Relaxed surfaces of TiMoIr6 (Fm-3m)

Miller indices refer to the conventional cell with roughly a = 7.7 Å. A slab's termination, or an adsorbate's site, needn't be the most stable one. Unless it was free, the lattice is the bulk crystal's, which may come from another functional.

A (111) slab (18 Ir, 3 Mo and 3 Ti atoms), relaxed in r2SCAN with the first 8 atoms held:
24
Lattice="5.4534 0 0 -2.7267 4.7228 0 0 0 25.8317" pbc="T T F"
Ir 1.363 0.787 11.803
Ir 4.09 0.787 11.803
Ti 0 3.149 11.803
Ir 2.727 3.149 11.803
Mo 0 0 14.029
Ir 2.727 0 14.029
Ir -1.363 2.361 14.029
Ir 1.363 2.361 14.029
Ti 0 0 7.408
Ir 2.727 0.032 7.4
Ir 1.391 2.345 7.4
Ir 4.062 2.345 7.4
Mo 2.727 1.574 9.472
Ir 0 1.565 9.584
Ir -1.371 3.94 9.584
Ir 1.371 3.94 9.584
Ir 0 1.576 16.263
Ti 2.727 1.574 16.319
Ir -1.362 3.935 16.263
Ir 1.362 3.935 16.263
Ir 1.402 0.809 18.419
Ir 4.052 0.809 18.419
Mo 0 3.149 18.385
Ir 2.727 3.104 18.419

A (331) slab (36 Ir, 6 Mo and 6 Ti atoms), relaxed in r2SCAN with the first 16 atoms held:
48
Lattice="5.4534 0 0 2.7267 11.8854 0 0 0 24.4313" pbc="T T F"
Mo 2.727 0.626 10.889
Ir 5.453 0.626 10.889
Ir 4.09 6.568 10.889
Ir 6.817 6.568 10.889
Ir 1.363 2.815 11.773
Ir 4.09 2.815 11.773
Ir 2.727 8.758 11.773
Ti 5.453 8.758 11.773
Ir 2.727 5.004 12.658
Mo 5.453 5.004 12.658
Ir 4.09 10.947 12.658
Ir 6.817 10.947 12.658
Ir 2.727 1.251 13.543
Ti 5.453 1.251 13.543
Ir 4.09 7.194 13.543
Ir 6.817 7.194 13.543
Ir 2.727 3.809 7.475
Mo 5.453 3.816 7.514
Ir 4.053 9.738 7.487
Ir 6.854 9.738 7.487
Ir 1.403 5.907 8.279
Ir 4.051 5.907 8.279
Ti 2.727 11.81 8.314
Ir 5.453 11.859 8.342
Ir 1.372 2.158 9.028
Ir 4.081 2.158 9.028
Ir 5.453 8.098 9.139
Mo 2.727 8.154 9.066
Ti 2.727 4.395 9.953
Ir 5.453 4.351 9.959
Ir 4.089 10.323 10.051
Ir 6.818 10.323 10.051
Ir 1.363 3.425 14.392
Ir 4.091 3.425 14.392
Mo 2.727 9.338 14.52
Ir 5.453 9.413 14.456
Ir 5.453 5.642 15.278
Ti 2.727 5.618 15.372
Ir 4.089 11.611 15.382
Ir 6.818 11.611 15.382
Ir 5.453 1.876 16.095
Mo 2.727 1.966 16.089
Ir 4.076 7.841 16.162
Ir 6.831 7.841 16.162
Ir 1.391 4.022 16.945
Ir 4.062 4.022 16.945
Ti 5.453 9.954 16.931
Ir 2.727 9.944 16.969

A (110) slab (24 Ir, 4 Mo and 4 Ti atoms), relaxed in r2SCAN:
32
Lattice="5.4534 0 0 0 7.7123 0 0 0 25.6068" pbc="T T F"
Ir 1.401 1.926 7.515
Ir 4.052 1.926 7.515
Ir 0 0.006 8.82
Mo 2.727 0.115 8.807
Ir 0 3.833 8.81
Ti 2.727 3.77 8.77
Ir 1.354 5.784 10.003
Ir 4.099 5.784 10.003
Ir 1.367 1.918 10.125
Ir 4.087 1.918 10.125
Mo 0 3.938 11.424
Ir 2.727 3.867 11.434
Ti 0 7.657 11.434
Ir 2.727 7.694 11.443
Ir 1.352 1.925 12.807
Ir 4.102 1.925 12.807
Ir 1.375 5.781 12.8
Ir 4.078 5.781 12.8
Ir 0 0.011 14.173
Mo 2.727 0.082 14.183
Ir 0 3.837 14.164
Ti 2.727 3.801 14.173
Ir 1.36 5.774 15.482
Ir 4.094 5.774 15.482
Ir 1.373 1.928 15.604
Ir 4.081 1.928 15.604
Ir 2.727 3.862 16.787
Mo 0 3.971 16.8
Ti 0 7.626 16.837
Ir 2.727 7.689 16.796
Ir 1.325 5.782 18.092
Ir 4.128 5.782 18.092

A (211) slab (42 Ir, 7 Mo and 7 Ti atoms), relaxed in r2SCAN with the first 20 atoms held:
56
Lattice="5.4534 0 0 0 13.3581 0 0 0 25.7199" pbc="T T F"
Ir 1.363 2.226 11.286
Ir 4.09 2.226 11.286
Ir 1.363 8.905 11.286
Ir 4.09 8.905 11.286
Ir 0 0 12.073
Ti 2.727 0 12.073
Ir 0 6.679 12.073
Mo 2.727 6.679 12.073
Ir 1.363 4.453 12.86
Ir 4.09 4.453 12.86
Ir 1.363 11.132 12.86
Ir 4.09 11.132 12.86
Mo 0 2.226 13.647
Ir 2.727 2.226 13.647
Ti 0 8.905 13.647
Ir 2.727 8.905 13.647
Ir 1.363 0 14.434
Ir 4.09 0 14.434
Ir 1.363 6.679 14.434
Ir 4.09 6.679 14.434
Ir 2.727 0.065 7.482
Ti 0 13.318 7.551
Ir 1.339 11.141 8.2
Ir 4.114 11.141 8.2
Ir 1.347 4.367 8.292
Ir 4.106 4.367 8.292
Mo 2.727 2.242 8.829
Ir 0 2.232 8.921
Ti 2.727 8.903 8.991
Ir 0 8.966 8.968
Ir 1.381 6.688 9.745
Ir 4.072 6.688 9.745
Ir 1.352 13.353 9.741
Ir 4.101 13.353 9.741
Mo 0 11.103 10.417
Ti 0 4.49 10.486
Ir 2.727 4.485 10.524
Ir 2.727 11.116 10.53
Ir 0 4.46 15.209
Ir 0 11.111 15.214
Ti 2.727 4.477 15.262
Mo 2.727 11.071 15.253
Ir 1.359 2.21 16.004
Ir 4.095 2.21 16.004
Ir 1.339 8.881 15.979
Ir 4.115 8.881 15.979
Ir 2.727 6.619 16.74
Mo 0 6.65 16.686
Ti 0 0.012 16.846
Ir 2.727 0.02 16.869
Ir 1.359 11.229 17.444
Ir 4.094 11.229 17.444
Ir 1.398 4.459 17.507
Ir 4.055 4.459 17.507
Mo 2.727 2.223 18.196
Ir 0 2.313 18.263
